Relaxed point defects in Cd4Se3S (Pmn21)

Each is one defect in a periodic cell, named by the atoms that it adds and removes. Nearby atoms may have rearranged, and its site needn't be the most stable one. Unless it was free, the lattice is the bulk crystal's, which may come from another functional.

As in place of one Se atom (AsCd24S6Se17, charge +1), relaxed in r2SCAN+rVV10:
48
Lattice="0 7.3994 -6.9657 8.5442 0 -6.9657 -8.5442 -7.3994 -6.9657" pbc="T T T"
Cd -0.041 -1.212 -17.574
Cd 2.32 2.373 -17.401
Se -2.207 -2.435 -16.635
Se 0.059 1.206 -16.538
Cd -1.66 -2.68 -14.16
Cd 0.064 -6.404 -13.96
Cd 2.168 -2.102 -14.042
Cd 6.259 4.846 -13.96
Cd 0.068 1.119 -13.922
Cd 4.332 1.182 -13.882
Se -2.058 -4.997 -13.146
Se -1.976 2.507 -13.059
S 0.037 -1.288 -13.016
Se -4.914 -0.52 -12.989
Se 2.177 2.412 -13.037
Cd -6.364 -5.009 -10.508
Cd -2.017 -4.907 -10.518
Cd -0.008 -1.252 -10.443
Cd -4.377 -1.054 -10.431
Cd -2.193 2.435 -10.41
Cd 6.371 2.419 -10.438
Cd 2.212 2.47 -10.405
Cd 4.176 6.275 -10.436
Cd 4.228 -1.155 -10.343
S -4.174 -6.079 -9.834
Se -2.24 -2.42 -9.682
Se -6.468 -2.503 -9.617
Se 2.113 -2.534 -9.611
Se 0.02 1.23 -9.617
S 4.28 1.252 -9.6
Se -2.163 4.939 -9.617
Se 2.096 4.963 -9.568
S -4.192 1.248 -9.429
Cd -4.069 -5.55 -7.431
Cd 4.273 1.233 -7.076
Cd 2.055 -2.512 -6.964
Cd -1.983 -2.422 -7.042
Cd 0.078 1.171 -6.983
Cd 1.906 5.039 -6.94
Se 2.185 2.545 -6.163
S 0.034 -1.22 -6.147
Se 4.181 -1.213 -6.11
Se -2.07 2.397 -6.088
S -0.252 6.04 -6.135
As -6.177 -5.735 -5.981
Se -4.183 -1.321 -6.032
Cd -0.03 -1.255 -3.613
Se 0.012 1.207 -2.659

As in place of one Se atom (AsCd24S6Se17, charge +3), relaxed in r2SCAN+rVV10:
48
Lattice="0 7.3994 -6.9657 8.5442 0 -6.9657 -8.5442 -7.3994 -6.9657" pbc="T T T"
Cd 0.026 -1.273 -17.519
Se -2.172 -2.417 -16.661
Se -0.123 1.21 -16.65
Cd 2.101 2.457 -16.426
Cd -3.958 0.926 -14.296
Cd -0.519 -6.631 -14.122
Cd -2.304 -2.48 -14.054
Cd 1.761 -2.5 -13.994
Cd -0.207 1.094 -14.012
Cd 4.282 1.083 -14.038
Cd 6.548 4.674 -13.814
Cd 2.209 4.877 -13.506
Se 2.062 2.293 -13.27
S -0.25 -1.271 -13.194
Se -2.132 -4.92 -13.095
Se -4.45 -1.271 -13.088
Se -2.246 2.435 -13.091
As 3.387 -3.281 -12.145
Cd -0.117 -1.222 -10.699
Cd 4.291 6.247 -10.651
Cd 2.117 2.39 -10.555
Cd -2.268 -4.883 -10.475
Cd -4.301 -1.182 -10.455
Cd -6.414 -4.938 -10.447
Cd -2.266 2.408 -10.445
Cd 6.329 2.472 -10.418
Se 2.236 -2.404 -10.13
Cd 4.609 -0.98 -9.937
Se 2.172 4.918 -9.8
S -4.326 -6.175 -9.739
Se -0.043 1.187 -9.698
Se -6.417 -2.469 -9.57
Se -2.159 -2.429 -9.604
S -4.31 1.188 -9.586
S 4.208 1.406 -9.528
Se -1.976 4.83 -9.486
Cd 2.016 4.872 -7.182
Cd 0.027 1.074 -7.078
Cd -1.959 -2.51 -7.015
Cd 4.178 1.37 -6.989
Se 4.404 -1.22 -6.34
S 0.09 -1.307 -6.209
Se -2.142 2.204 -6.071
Se 2.014 2.468 -6.103
S 0.02 6.026 -6.108
Se -3.943 -1.241 -5.734
Cd 0.004 -1.253 -3.668
Se -0.036 1.192 -2.673

As in place of one Se atom (AsCd24S6Se17, charge +2, atomic moments summing to 0.5 μB), relaxed in r2SCAN+rVV10:
48
Lattice="0 7.3994 -6.9657 8.5442 0 -6.9657 -8.5442 -7.3994 -6.9657" pbc="T T T"
Cd -0.334 -1.506 -17.804
Cd 2.385 2.418 -17.533
Se -2.263 -2.502 -16.502
Se 1.946 -1.46 -16.346
As 0.77 0.653 -16.349
Cd 4.321 1.275 -14.059
Cd 6.378 4.912 -14.06
Cd -4.213 1.218 -13.984
Cd 0.081 -6.261 -13.891
Cd -2.128 -2.48 -13.867
Cd 2.012 -2.356 -13.754
Cd 0.001 1.003 -13.826
Se -2.123 -5.023 -13.141
Se -4.31 -1.244 -13.058
Se -2.063 2.414 -13.127
Se 2.138 2.401 -13.121
S -0.113 -1.34 -12.917
Cd -2.63 -4.691 -10.664
Cd 4.173 -1.148 -10.472
Cd -4.141 -0.929 -10.468
Cd 6.287 2.431 -10.512
Cd -1.963 2.52 -10.486
Cd 2.23 2.454 -10.486
Cd 4.215 6.186 -10.519
Cd -0.038 -1.288 -10.404
S -4.242 -6.222 -9.573
Se 2.105 -2.549 -9.612
Se 0.099 1.199 -9.592
S 4.263 1.232 -9.63
S -4.043 1.41 -9.616
Se 2.089 4.948 -9.623
Se -2.235 -2.457 -9.495
Cd 4.248 1.177 -7.122
Cd 2.045 -2.504 -6.976
Cd 0.015 1.129 -6.975
Cd 2.091 4.948 -7.003
Cd -2.092 -2.454 -6.832
S -0.047 6.104 -6.278
Se -6.359 -4.899 -6.225
Se 4.239 -1.262 -6.162
Se -4.281 -1.189 -6.138
S 0.014 -1.25 -6.126
Se -2.083 2.469 -6.141
Se 2.161 2.461 -6.122
Cd -0.035 -1.212 -3.596
Cd 2.157 1.91 -3.616
Se -2.187 -2.396 -2.731
Se -0.081 1.26 -2.592

As in place of one Se atom (AsCd48S12Se35, charge -1), relaxed in r2SCAN+rVV10:
96
Lattice="8.5442 7.3994 -6.9657 -8.5442 7.3994 -6.9657 0 14.7988 6.9657" pbc="T T T"
Cd 0 13.659 -10.556
Cd 0.001 20.911 -10.544
Se -2.124 12.325 -9.629
Se 2.126 12.326 -9.629
As 0.002 16.021 -9.622
Se 0.002 23.398 -9.625
Cd -4.281 8.655 -7.079
Cd 4.277 8.657 -7.08
Cd -0.005 15.911 -7.082
Cd -4.244 16.071 -7.097
Cd 4.238 16.069 -7.096
Cd -0.002 8.546 -6.977
Cd -6.457 12.36 -6.969
Cd -2.067 12.373 -6.991
Cd 2.06 12.373 -6.992
Cd 6.451 12.361 -6.969
Cd -2.081 19.719 -6.997
Cd 2.073 19.717 -6.997
Cd -0.003 23.325 -6.983
S -0.002 28.333 -6.155
Se -6.403 9.871 -6.13
Se -2.13 9.864 -6.139
Se 2.126 9.864 -6.14
Se 6.399 9.872 -6.13
S -0.003 13.546 -6.099
Se -4.263 13.601 -6.149
Se 4.257 13.599 -6.149
Se -2.111 17.247 -6.101
Se 2.104 17.245 -6.102
S -0.003 20.932 -6.15
Se -2.126 24.648 -6.132
Se 2.121 24.647 -6.132
Cd 0.002 6.157 -3.591
Cd 0.001 13.553 -3.577
Cd 0.001 20.944 -3.615
Cd -4.305 6.275 -3.463
Cd 4.308 6.279 -3.463
Cd -6.433 9.799 -3.453
Cd 6.439 9.802 -3.453
Cd -2.185 9.853 -3.493
Cd 2.189 9.855 -3.494
Cd -4.264 13.678 -3.506
Cd 4.266 13.679 -3.507
Cd -6.355 17.235 -3.487
Cd 6.36 17.234 -3.486
Cd -2.188 17.254 -3.474
Cd 2.191 17.256 -3.476
Cd -4.271 21.044 -3.496
Cd 4.274 21.044 -3.495
Cd -2.196 24.633 -3.484
Cd 2.2 24.634 -3.485
Se -2.151 4.959 -2.651
Se 2.155 4.959 -2.651
S -4.257 8.673 -2.661
S 4.262 8.676 -2.661
Se -6.369 12.351 -2.665
Se 6.371 12.353 -2.665
S -4.276 23.433 -2.655
Se 0.002 23.405 -2.659
S 4.281 23.433 -2.656
Se 0.003 8.623 -2.646
Se -2.148 12.353 -2.633
Se 2.151 12.354 -2.634
Se 0.002 16.022 -2.632
S -4.267 16.062 -2.638
S 4.271 16.063 -2.638
Se -6.4 19.737 -2.647
Se 6.403 19.737 -2.647
Se -2.138 19.753 -2.628
Se 2.14 19.754 -2.627
Cd -4.276 16.042 -0.101
Cd 4.271 16.043 -0.101
Cd -0.002 1.153 0.048
Cd -0.002 8.532 0
Cd -2.092 12.349 0.012
Cd 2.083 12.349 0.011
Cd -0.003 15.94 0.007
Cd -6.465 19.755 0.001
Cd -2.097 19.76 0.019
Cd 2.091 19.76 0.02
Cd 6.459 19.756 0.001
S -0.002 6.143 0.84
Se -2.138 9.844 0.838
Se 2.132 9.845 0.837
S -0.004 13.546 0.845
Se -4.289 13.573 0.83
Se 4.281 13.574 0.829
Se -4.284 20.991 0.848
S -0.003 20.951 0.835
Se 4.279 20.993 0.848
Se -2.134 17.254 0.855
Se 2.128 17.254 0.855
Cd 0.001 13.562 3.385
Cd -2.179 17.247 3.506
Cd 2.185 17.248 3.505
Se 0.003 16.015 4.346

As in place of one Se atom (AsCd48S12Se35, atomic moments summing to 0.6 μB), relaxed in r2SCAN+rVV10:
96
Lattice="8.5442 7.3994 -6.9657 -8.5442 7.3994 -6.9657 0 14.7988 6.9657" pbc="T T T"
Cd -0.016 13.6 -10.701
Cd -0.002 20.891 -10.561
Se -2.115 12.37 -9.635
Se 2.095 12.378 -9.637
As 0.001 15.997 -9.6
Se -0.002 23.365 -9.627
Cd -4.281 8.63 -7.094
Cd 4.263 8.631 -7.096
Cd -4.28 16.026 -7.077
Cd 4.26 16.025 -7.076
Cd -0.009 8.517 -6.988
Cd -6.47 12.318 -6.964
Cd 6.447 12.318 -6.963
Cd -2.078 12.352 -6.983
Cd 2.052 12.354 -6.988
Cd -0.013 15.983 -7.006
Cd -2.095 19.715 -6.986
Cd 2.076 19.713 -6.984
Cd -0.01 23.309 -6.984
Se -2.133 9.846 -6.155
Se 2.115 9.849 -6.158
S -0.009 20.916 -6.156
S -0.012 28.308 -6.24
Se -6.417 9.821 -6.125
Se 6.401 9.82 -6.125
Se -4.281 13.558 -6.141
S -0.013 13.57 -6.149
Se 4.257 13.556 -6.142
Se -2.159 17.24 -6.094
Se 2.139 17.238 -6.095
Se -2.135 24.632 -6.137
Se 2.114 24.632 -6.136
Cd -0.009 6.122 -3.603
Cd -0.002 13.55 -3.616
Cd -0.003 20.928 -3.62
Cd -4.275 6.235 -3.492
Cd 4.255 6.231 -3.494
Cd -6.329 9.703 -3.46
Cd 6.329 9.696 -3.463
Cd -2.157 9.844 -3.508
Cd 2.159 9.845 -3.512
Cd -4.292 13.616 -3.495
Cd 4.291 13.612 -3.496
Cd -6.363 17.215 -3.495
Cd -2.207 17.226 -3.464
Cd 2.207 17.224 -3.466
Cd 6.359 17.215 -3.495
Cd -4.266 21.047 -3.51
Cd 4.258 21.052 -3.51
Cd -2.181 24.649 -3.494
Cd 2.173 24.656 -3.493
Se 0.001 8.583 -2.658
Se -6.408 12.256 -2.664
Se -2.139 12.337 -2.655
Se 2.137 12.337 -2.655
Se 6.407 12.251 -2.666
S -4.291 16.011 -2.652
Se 0 16.006 -2.654
S 4.289 16.007 -2.654
Se -6.394 19.722 -2.676
Se 6.385 19.723 -2.677
S -4.261 23.442 -2.669
Se -0.002 23.396 -2.668
S 4.253 23.447 -2.67
Se -2.151 4.914 -2.646
Se 2.134 4.912 -2.647
S -4.196 8.619 -2.648
S 4.196 8.617 -2.649
Se -2.145 19.735 -2.647
Se 2.141 19.734 -2.648
Cd -4.285 16.025 -0.118
Cd 4.265 16.023 -0.12
Cd -0.007 1.138 -0.026
Cd -0.011 8.503 -0.014
Cd -2.093 12.325 -0.009
Cd 2.073 12.325 -0.01
Cd -0.01 15.91 -0.018
Cd -6.447 19.721 -0.036
Cd -2.093 19.732 -0.006
Cd 2.069 19.731 -0.008
Cd 6.422 19.721 -0.038
S -0.011 6.115 0.829
Se -2.132 9.827 0.83
Se 2.111 9.827 0.831
S -0.01 13.521 0.822
Se -4.284 13.564 0.815
Se 4.265 13.562 0.814
Se -2.137 17.23 0.824
Se 2.119 17.229 0.823
S -0.011 20.928 0.825
Se -4.281 20.967 0.827
Se 4.257 20.968 0.825
Cd -0.004 13.528 3.359
Cd -2.194 17.222 3.467
Cd 2.188 17.22 3.466
Se -0.004 15.991 4.295
